Relaxed structures: Fm-3m Au(100) on Fm-3m ErSb(100)

9 cells of Au(100) on 4 of ErSb(100), with [01-1] along [011]; the film is strained by −0.8% and −0.8% in the plane and +1.2% along its normal. The learned potential PET-MAD placed the film on the substrate, for up to three pairs of terminations. DFT then relaxed up to 6 Å on each side of the interface, with the rest of the substrate held and the rest of the film rigid, and the same atoms of each slab alone.

The interface (Au54Er16Sb16), relaxed in r2SCAN+rVV10:
86
Lattice="8.6544 0 0 0 8.6544 0 0 0 35.84" pbc="T T F"
Sb 4.324 0.008 6.736
Sb 8.651 0.008 6.736
Sb 4.324 4.336 6.736
Sb 8.651 4.336 6.736
Er 2.159 2.173 7.001
Er 6.487 2.173 7.001
Er 2.159 6.5 7.001
Er 6.487 6.5 7.001
Er 4.326 0.006 9.913
Er 8.653 0.006 9.913
Er 4.326 4.334 9.913
Er 8.653 4.334 9.913
Sb 2.162 2.171 9.998
Sb 6.489 2.171 9.998
Sb 2.162 6.498 9.998
Sb 6.489 6.498 9.998
Er 2.166 2.169 13.034
Er 6.492 2.168 12.971
Sb 0.012 4.342 13.013
Sb 4.318 4.343 13.015
Er 6.493 6.496 13.034
Sb 0.012 8.649 13.014
Sb 4.318 8.648 13.015
Er 2.164 6.496 13.085
Sb 6.495 2.167 15.914
Er 4.382 0.049 16.104
Er 8.613 0.055 16.101
Sb 2.175 2.167 16.109
Er 4.383 4.285 16.103
Er 8.613 4.279 16.101
Sb 6.501 6.495 16.109
Sb 2.167 6.494 16.36
Au 0.703 2.169 18.462
Au 3.673 2.17 18.461
Au 6.521 5.01 18.461
Au 6.521 7.98 18.462
Au 6.516 2.168 18.571
Au 0.779 5.078 18.72
Au 3.614 5.08 18.734
Au 0.779 7.915 18.722
Au 3.614 7.914 18.737
Au 5.09 0.737 20.616
Au 7.956 0.735 20.611
Au 5.09 3.602 20.615
Au 7.957 3.604 20.61
Au 2.193 0.776 20.692
Au 2.194 3.563 20.691
Au 5.132 6.496 20.695
Au 7.919 6.496 20.689
Au 2.193 6.496 20.83
Au 0.737 2.169 22.741
Au 3.654 2.169 22.742
Au 6.524 2.169 22.698
Au 6.525 5.037 22.741
Au 6.525 7.955 22.741
Au 0.739 5.038 22.757
Au 3.654 5.039 22.757
Au 0.739 7.954 22.757
Au 3.654 7.953 22.757
Au 2.196 0.725 24.795
Au 5.081 0.725 24.795
Au 7.966 0.725 24.795
Au 2.196 3.61 24.795
Au 5.081 3.61 24.795
Au 7.966 3.61 24.795
Au 2.196 6.495 24.795
Au 5.081 6.495 24.795
Au 7.966 6.495 24.795
Au 0.748 2.157 26.89
Au 3.632 2.157 26.89
Au 6.517 2.157 26.89
Au 0.748 5.042 26.89
Au 3.632 5.042 26.89
Au 6.517 5.042 26.89
Au 0.748 7.927 26.89
Au 3.632 7.927 26.89
Au 6.517 7.927 26.89
Au 2.192 0.716 28.96
Au 5.077 0.716 28.96
Au 7.962 0.716 28.96
Au 2.192 3.601 28.96
Au 5.077 3.601 28.96
Au 7.962 3.601 28.96
Au 2.192 6.486 28.96
Au 5.077 6.486 28.96
Au 7.962 6.486 28.96

The strained slab of Fm-3m Au(100) alone (Au54), relaxed in r2SCAN+rVV10:
54
Lattice="8.6544 0 0 0 8.6544 0 0 0 24" pbc="T T F"
Au 0.764 2.169 6.892
Au 3.649 2.17 6.892
Au 6.533 2.168 6.892
Au 0.765 5.054 6.892
Au 3.649 5.055 6.892
Au 6.534 5.053 6.892
Au 0.763 7.939 6.892
Au 3.648 7.94 6.892
Au 6.533 7.938 6.892
Au 2.204 0.728 8.913
Au 5.089 0.727 8.913
Au 7.974 0.727 8.913
Au 2.205 3.613 8.913
Au 5.09 3.612 8.913
Au 7.974 3.612 8.912
Au 2.204 6.498 8.913
Au 5.089 6.497 8.913
Au 7.974 6.496 8.913
Au 0.759 2.171 10.97
Au 3.644 2.171 10.97
Au 6.529 2.171 10.97
Au 0.759 5.056 10.97
Au 3.644 5.056 10.97
Au 6.528 5.055 10.97
Au 0.759 7.941 10.97
Au 3.644 7.941 10.97
Au 6.528 7.94 10.97
Au 2.198 0.729 13.043
Au 5.083 0.729 13.043
Au 7.968 0.729 13.043
Au 2.198 3.613 13.043
Au 5.083 3.613 13.043
Au 7.968 3.613 13.043
Au 2.198 6.498 13.043
Au 5.083 6.498 13.043
Au 7.968 6.498 13.043
Au 0.75 2.161 15.138
Au 3.635 2.161 15.138
Au 6.519 2.161 15.138
Au 0.75 5.045 15.138
Au 3.635 5.045 15.138
Au 6.519 5.045 15.138
Au 0.75 7.93 15.138
Au 3.635 7.93 15.138
Au 6.519 7.93 15.138
Au 2.194 0.72 17.208
Au 5.079 0.72 17.208
Au 7.964 0.72 17.208
Au 2.194 3.604 17.208
Au 5.079 3.604 17.208
Au 7.964 3.604 17.208
Au 2.194 6.489 17.208
Au 5.079 6.489 17.208
Au 7.964 6.489 17.208
